Relaxed structures from a DFT study of the aqueous cleavage of the In-N bond of In(OH)2(H2O)-NH2 (a cluster model of InN) by acid hydrolysis with H3O⁺; 3 further explicit waters, hydrolysis

They can include metastable forms and fragments. Learned potentials proposed many of the starting structures.

The reactants' complex (15 H, 1 In, 1 N and 7 O atoms, charge +1, singlet), relaxed in B3LYP-D4 in a continuum of water:
24
pbc="F F F"
O -1.693 0.857 0.525
In 0.27 0.567 -0.034
O 1.818 1.926 0.048
O -0.134 1.215 -2.203
N 0.656 -1.457 -0.845
O -0.565 -2.531 2.18
O 0.808 -0.296 1.999
O 2.173 2.523 -2.515
O -2.663 -1.623 0.736
H -2.156 1.38 -0.147
H 2.512 1.614 0.649
H 0.638 1.777 -2.499
H -0.925 1.773 -2.284
H 0.56 -2.177 -0.122
H 1.599 -1.538 -1.237
H -0.842 -2.823 3.061
H -0.005 -1.686 -1.595
H -1.4 -2.269 1.707
H 0.292 -1.144 2.178
H 0.611 0.308 2.733
H 2.144 3.483 -2.648
H 2.204 2.389 -1.525
H -3.521 -1.601 1.187
H -2.381 -0.667 0.649

The products' complex (15 H, 1 In, 1 N and 7 O atoms, charge +1, singlet), relaxed in B3LYP-D4 in a continuum of water:
24
pbc="F F F"
O 0.076 -0.058 1.82
In -0.65 0.313 -0.093
O -2.048 1.788 -0.492
O 0.2 -0.735 -1.671
N 2.73 -1.348 -0.962
O 2.646 0.292 1.364
O -2.392 -1.186 0.083
O -4.308 0.666 0.322
O 1.098 1.829 -0.245
H -0.282 -0.891 2.164
H -1.73 2.65 -0.182
H 1.728 -1.164 -1.289
H -0.35 -1.498 -1.907
H 2.888 -0.822 -0.078
H 3.397 -1.034 -1.674
H 1.731 0.075 1.716
H 1.858 1.444 0.262
H 3.191 0.556 2.119
H -3.229 -0.656 0.216
H -2.314 -1.773 0.852
H -3.557 1.248 0.008
H -4.969 0.688 -0.385
H 1.415 1.965 -1.152
H 2.87 -2.35 -0.796
